Relaxed structures: Pnma Sr3SiO(010) on Pnna GeAsSe(001)

2 cells of Sr3SiO(010) on 2 of GeAsSe(001), with [10-1] along [100]; the film is strained by +1.3% and +1.1% in the plane and −0.5% along its normal. The learned potential PET-MAD placed the film on the substrate, for up to three pairs of terminations. DFT then relaxed up to 6 Å on each side of the interface, with the rest of the substrate held and the rest of the film rigid, and the same atoms of each slab alone.

The interface (32 As, 32 Ge, 20 O, 32 Se, 20 Si and 60 Sr atoms), relaxed in r2SCAN+rVV10:
196
Lattice="10.1823 0 0 0 10.1889 0 0 0 61.44" pbc="T T F"
Se 4.739 1.583 6.58
Se 9.83 1.583 6.58
Se 2.9 8.609 6.578
Se 7.992 8.609 6.578
As 2.148 4.232 6.856
As 7.239 4.232 6.856
As 0.402 5.965 6.854
As 5.493 5.965 6.854
Ge 3.823 0 8.062
Ge 8.914 0 8.062
Ge 1.03 2.556 8.254
Ge 6.122 2.556 8.254
Ge 1.521 7.64 8.256
Ge 6.612 7.64 8.256
Ge 3.821 5.096 8.458
Ge 8.912 5.096 8.458
As 2.145 0.879 9.654
As 7.237 0.879 9.654
As 0.406 9.315 9.66
As 5.497 9.315 9.66
Se 4.718 3.491 9.934
Se 9.809 3.491 9.934
Se 2.925 6.698 9.933
Se 8.016 6.698 9.933
Se 2.181 3.502 12.557
Se 7.272 3.502 12.557
Se 0.365 6.687 12.557
Se 5.456 6.687 12.557
As 4.691 0.873 12.792
As 9.783 0.873 12.792
As 2.945 9.316 12.792
As 8.037 9.316 12.792
Ge 1.273 5.094 14.043
Ge 6.364 5.094 14.043
Ge 3.595 2.547 14.218
Ge 8.687 2.547 14.218
Ge 4.041 7.642 14.218
Ge 9.133 7.642 14.218
Ge 1.273 0 14.394
Ge 6.364 0 14.394
As 4.691 4.222 15.645
As 9.783 4.222 15.645
As 2.945 5.967 15.645
As 8.037 5.967 15.645
Se 2.181 1.592 15.88
Se 7.272 1.592 15.88
Se 0.365 8.597 15.88
Se 5.456 8.597 15.88
Se 4.726 1.592 18.478
Se 9.818 1.592 18.478
Se 2.91 8.597 18.478
Se 8.002 8.597 18.478
As 2.146 4.222 18.713
As 7.237 4.222 18.713
As 0.4 5.967 18.713
As 5.491 5.967 18.713
Ge 3.818 0 19.964
Ge 8.909 0 19.964
Ge 1.05 2.547 20.14
Ge 6.141 2.547 20.14
Ge 1.496 7.642 20.14
Ge 6.587 7.642 20.14
Ge 3.818 5.094 20.315
Ge 8.909 5.094 20.315
As 2.146 0.873 21.566
As 7.237 0.873 21.566
As 0.4 9.316 21.566
As 5.491 9.316 21.566
Se 4.726 3.502 21.801
Se 9.818 3.502 21.801
Se 2.91 6.687 21.801
Se 8.002 6.687 21.801
Se 5.596 6.879 24.361
Se 0.487 6.585 24.545
As 2.938 9.417 24.483
As 4.711 0.904 24.605
Se 7.109 3.443 24.575
Se 2.182 3.603 24.576
As 9.648 0.885 24.654
As 7.922 9.261 24.66
Ge 3.676 7.412 25.849
Ge 6.179 5.192 25.895
Ge 9.129 7.592 25.98
Ge 3.678 2.55 26.064
Ge 1.239 10.159 26.094
Ge 8.552 2.463 26.176
Ge 1.356 5.082 26.243
Ge 6.204 10.082 26.288
As 7.98 5.982 27.403
Se 2.267 1.461 27.643
As 4.679 4.167 27.615
As 9.612 4.18 27.573
Se 5.071 8.543 27.694
Se 0.189 8.675 27.715
Se 7.311 1.295 27.902
As 2.721 5.391 28.253
Sr 2.494 9.241 29.838
Sr 7.038 3.954 29.887
Sr 7.216 7.866 29.922
Sr 1.347 2.93 30.178
O 6.155 5.955 30.309
O 1.076 0.704 30.355
Sr 4.921 5.909 32.229
Sr 10.133 0.447 32.314
Sr 5.593 0.959 32.469
Sr 0.476 6.185 32.459
Si 8.016 3.163 32.743
Si 2.942 3.418 32.88
Si 2.795 8.358 32.867
Si 7.934 8.467 32.92
Sr 2.803 0.742 34.734
Sr 0.346 3.321 34.731
Sr 7.879 5.787 34.686
Sr 5.414 8.423 34.816
O 0.259 5.887 34.947
O 0.305 0.806 35.047
O 5.367 0.8 34.955
O 5.389 5.918 35.037
Sr 7.948 0.873 35.22
Sr 5.309 3.376 35.154
Sr 2.846 5.955 35.217
Sr 0.202 8.447 35.241
Sr 5.149 0.454 37.487
Sr 0.64 1.039 37.487
Si 7.816 3.445 37.487
Si 2.746 3.471 37.488
Sr 0.058 5.548 37.487
Sr 5.731 6.133 37.487
Si 2.725 8.54 37.487
Si 7.837 8.565 37.488
Sr 7.941 1.089 39.695
Sr 5.095 3.339 39.696
Sr 2.85 6.184 39.695
Sr 0.004 8.433 39.696
O 0.305 0.787 39.988
O 5.399 0.787 39.989
O 0.308 5.881 39.989
O 5.396 5.881 39.988
Sr 2.85 0.48 40.282
Sr 0.608 3.331 40.283
Sr 7.941 5.575 40.282
Sr 5.699 8.426 40.283
Sr 10.152 0.54 42.492
Sr 5.644 1.125 42.492
Si 2.958 3.194 42.491
Si 8.068 3.22 42.49
Sr 5.06 5.635 42.492
Sr 0.553 6.22 42.492
Si 2.977 8.315 42.49
Si 8.049 8.288 42.491
Sr 2.85 0.483 44.699
Sr 0.609 3.332 44.7
Sr 7.942 5.578 44.699
Sr 5.7 8.427 44.7
O 0.306 0.789 44.994
O 5.399 0.786 44.993
O 0.307 5.88 44.993
O 5.397 5.883 44.994
Sr 7.942 1.093 45.288
Sr 5.096 3.34 45.29
Sr 2.851 6.188 45.288
Sr 0.005 8.435 45.29
Sr 5.149 0.454 47.495
Sr 0.64 1.039 47.496
Si 7.816 3.445 47.496
Si 2.746 3.471 47.497
Sr 0.058 5.548 47.495
Sr 5.731 6.133 47.496
Si 2.725 8.54 47.496
Si 7.837 8.565 47.497
Sr 7.962 1.099 49.664
Sr 5.072 3.353 49.671
Sr 2.871 6.193 49.664
Sr 10.163 8.448 49.671
O 0.266 0.742 49.959
O 5.45 0.824 50.021
O 5.357 5.837 49.959
O 0.359 5.918 50.021
Sr 2.81 0.475 50.344
Sr 7.901 5.57 50.344
Sr 0.592 3.3 50.355
Sr 5.683 8.394 50.355
Si 2.934 2.958 52.441
Si 8.195 3.225 52.415
Si 8.025 8.053 52.441
Si 3.104 8.319 52.415
Sr 5.743 1.326 52.474
Sr 0.652 6.42 52.474
Sr 9.837 0.327 52.742
Sr 4.746 5.422 52.742
Sr 0.558 3.167 54.506
Sr 5.65 8.262 54.506
Sr 2.7 0.382 54.572
Sr 7.791 5.476 54.572
O 0.62 0.994 54.748
O 5.711 6.088 54.748

The strained slab of Pnma Sr3SiO(010) alone (20 O, 20 Si and 60 Sr atoms), relaxed in r2SCAN+rVV10:
100
Lattice="10.1823 0 0 0 10.1889 0 0 0 38.4" pbc="T T F"
Sr 7.4 7.362 6.88
O 0.733 0.894 7.035
O 5.794 5.882 7.039
Sr 5.896 3.67 7.102
Sr 2.771 0.069 7.228
Sr 0.554 3.087 7.181
Sr 9.982 0.322 9.111
Si 3.19 3.076 9.147
Sr 4.735 6.157 9.113
Si 8.187 3.217 9.296
Sr 0.385 6.353 9.304
Sr 5.817 0.787 9.384
Si 2.663 8.412 9.708
Si 7.832 8.353 9.705
Sr 0.532 3.331 11.377
Sr 7.827 5.634 11.449
Sr 2.782 0.665 11.517
O 0.242 5.885 11.735
Sr 5.485 8.433 11.729
O 0.264 0.846 11.833
O 5.396 0.816 11.798
O 5.289 5.922 11.819
Sr 5.11 3.394 11.915
Sr 7.951 1.058 12.122
Sr 2.773 6.147 12.131
Sr 0.047 8.483 12.09
Sr 5.11 0.481 14.293
Sr 0.601 1.067 14.294
Si 2.707 3.499 14.295
Si 7.778 3.473 14.294
Sr 0.019 5.576 14.293
Sr 5.692 6.161 14.294
Si 2.686 8.568 14.294
Si 7.798 8.593 14.295
Sr 7.902 1.117 16.502
Sr 5.056 3.367 16.503
Sr 2.811 6.212 16.502
Sr 10.148 8.461 16.503
O 0.266 0.815 16.794
O 5.361 0.815 16.796
O 0.269 5.909 16.796
O 5.357 5.909 16.794
Sr 2.811 0.508 17.088
Sr 0.569 3.359 17.089
Sr 7.902 5.603 17.088
Sr 5.66 8.454 17.089
Sr 10.113 0.568 19.298
Sr 5.606 1.153 19.299
Si 2.919 3.222 19.297
Si 8.029 3.248 19.297
Sr 5.022 5.663 19.298
Sr 0.514 6.248 19.299
Si 2.938 8.342 19.297
Si 8.01 8.316 19.297
Sr 2.812 0.511 21.506
Sr 0.571 3.36 21.507
Sr 7.903 5.606 21.506
Sr 5.662 8.455 21.507
O 0.267 0.817 21.8
O 5.36 0.814 21.8
O 0.269 5.908 21.8
O 5.358 5.911 21.8
Sr 7.903 1.121 22.095
Sr 5.057 3.368 22.097
Sr 2.812 6.216 22.095
Sr 10.148 8.463 22.097
Sr 5.11 0.481 24.302
Sr 0.601 1.067 24.303
Si 2.707 3.499 24.303
Si 7.778 3.473 24.302
Sr 0.019 5.576 24.302
Sr 5.692 6.161 24.303
Si 2.686 8.568 24.302
Si 7.798 8.593 24.303
Sr 7.923 1.127 26.471
Sr 5.033 3.381 26.477
Sr 2.832 6.221 26.471
Sr 10.125 8.476 26.477
O 0.227 0.77 26.766
O 5.411 0.852 26.828
O 0.32 5.946 26.828
O 5.318 5.865 26.766
Sr 2.771 0.503 27.151
Sr 0.553 3.328 27.162
Sr 7.862 5.598 27.151
Sr 5.644 8.422 27.162
Si 2.895 2.986 29.248
Si 8.157 3.253 29.222
Si 7.986 8.081 29.248
Si 3.066 8.347 29.222
Sr 5.704 1.354 29.281
Sr 0.613 6.448 29.281
Sr 9.798 0.355 29.549
Sr 4.707 5.45 29.549
Sr 0.52 3.195 31.312
Sr 5.611 8.29 31.312
Sr 2.661 0.41 31.379
Sr 7.752 5.504 31.379
O 0.581 1.022 31.554
O 5.673 6.116 31.554
